Relaxed structures: Im-3m Na(110) on P63/mmc Ho(10-10)

10 cells of Na(110) on 6 of Ho(10-10), with [1-1-5] along [1-210]; the film is strained by +0.3% and −3.7% in the plane and +1.4% along its normal. The learned potential PET-MAD placed the film on the substrate, for up to three pairs of terminations. DFT then relaxed up to 6 Å on each side of the interface, with the rest of the substrate held and the rest of the film rigid, and the same atoms of each slab alone.

The interface (Ho48Na40), relaxed in r2SCAN+rVV10:
88
Lattice="-10.7841 0 0 -3.5947 -11.0875 0 0 0 35.84" pbc="T T F"
Ho -12.594 -6.931 6.784
Ho -8.999 -6.931 6.784
Ho -5.404 -6.931 6.784
Ho -8.999 -1.387 6.784
Ho -5.404 -1.387 6.784
Ho -1.809 -1.387 6.784
Ho -10.797 -9.707 7.908
Ho -7.202 -9.707 7.908
Ho -3.607 -9.707 7.908
Ho -10.797 -4.163 7.908
Ho -7.202 -4.163 7.908
Ho -3.607 -4.163 7.908
Ho -10.79 -6.931 9.883
Ho -7.195 -6.931 9.883
Ho -3.6 -6.931 9.883
Ho -10.79 -1.387 9.883
Ho -7.195 -1.387 9.883
Ho -3.6 -1.387 9.883
Ho -12.586 -9.704 10.976
Ho -8.991 -9.704 10.976
Ho -5.396 -9.704 10.976
Ho -8.991 -4.16 10.976
Ho -5.396 -4.16 10.976
Ho -1.802 -4.16 10.976
Ho -12.579 -6.939 13.061
Ho -8.99 -6.925 13.066
Ho -5.392 -6.933 13.091
Ho -8.983 -1.392 13.102
Ho -5.391 -1.404 13.091
Ho -1.795 -1.369 13.089
Ho -10.756 -9.738 14.117
Ho -7.183 -9.694 14.112
Ho -3.563 -9.7 14.123
Ho -7.215 -4.171 14.125
Ho -3.599 -4.165 14.104
Ho -10.813 -4.127 14.114
Ho -10.784 -6.932 16.004
Ho -7.199 -6.945 16.132
Ho -3.585 -6.921 16.103
Ho -3.585 -1.389 16.092
Ho -10.775 -1.367 16.18
Ho -7.181 -1.412 16.18
Ho -5.347 -9.659 17.028
Ho -5.421 -4.208 17.027
Ho -12.51 -9.661 17.081
Ho -8.953 -9.722 17.09
Ho -9.055 -4.201 17.07
Ho -1.825 -4.146 17.088
Na -10.695 -6.961 19.436
Na -8.929 -1.429 19.522
Na -5.076 -1.91 19.594
Na -1.929 -0.92 19.572
Na -3.776 -6.008 19.743
Na -6.913 -7.997 19.82
Na -3.171 -9.305 20.308
Na -7.511 -4.666 20.257
Na -10.211 -10.123 20.381
Na -11.298 -3.835 20.382
Na -7.571 -10.816 22.811
Na -3.071 -3.107 22.84
Na -12.626 -6.426 22.929
Na -8.816 -7.512 22.954
Na -6.918 -1.935 22.951
Na -10.91 -0.916 22.958
Na -5.774 -5.336 23.123
Na -4.869 -8.597 23.163
Na -11.75 -9.743 23.293
Na -9.672 -4.19 23.267
Na -9.635 -10.29 26.118
Na -13.589 -9.181 26.118
Na -6.759 -8.072 26.118
Na -10.714 -6.963 26.118
Na -3.884 -5.855 26.118
Na -7.838 -4.746 26.118
Na -11.792 -3.637 26.118
Na -4.962 -2.528 26.118
Na -8.916 -1.42 26.118
Na -2.086 -0.311 26.118
Na -7.658 -10.84 29.113
Na -11.612 -9.731 29.113
Na -4.782 -8.622 29.113
Na -8.736 -7.514 29.113
Na -12.691 -6.405 29.113
Na -5.861 -5.296 29.113
Na -9.815 -4.187 29.113
Na -2.985 -3.079 29.113
Na -6.939 -1.97 29.113
Na -10.893 -0.861 29.113

The strained slab of Im-3m Na(110) alone (Na40), relaxed in r2SCAN+rVV10:
40
Lattice="-10.7841 0 0 -3.5947 -11.0875 0 0 0 22.4" pbc="T T F"
Na -9.625 -10.286 6.761
Na -13.574 -9.175 6.774
Na -6.752 -8.072 6.765
Na -10.703 -6.958 6.769
Na -3.884 -5.849 6.764
Na -7.837 -4.741 6.781
Na -11.793 -3.641 6.767
Na -4.954 -2.521 6.765
Na -8.911 -1.417 6.751
Na -2.075 -0.306 6.751
Na -7.649 -10.832 9.688
Na -11.595 -9.728 9.704
Na -4.773 -8.613 9.7
Na -8.728 -7.506 9.699
Na -12.688 -6.403 9.697
Na -5.852 -5.294 9.702
Na -9.822 -4.174 9.706
Na -2.983 -3.071 9.699
Na -6.939 -1.971 9.693
Na -10.89 -0.856 9.687
Na -9.623 -10.286 12.654
Na -13.578 -9.177 12.654
Na -6.748 -8.068 12.654
Na -10.702 -6.96 12.654
Na -3.872 -5.851 12.654
Na -7.826 -4.742 12.654
Na -11.78 -3.633 12.654
Na -4.95 -2.525 12.654
Na -8.904 -1.416 12.654
Na -2.075 -0.307 12.654
Na -7.646 -10.836 15.649
Na -11.6 -9.727 15.649
Na -4.77 -8.619 15.649
Na -8.725 -7.51 15.649
Na -12.679 -6.401 15.649
Na -5.849 -5.293 15.649
Na -9.803 -4.184 15.649
Na -2.973 -3.075 15.649
Na -6.927 -1.966 15.649
Na -10.881 -0.857 15.649
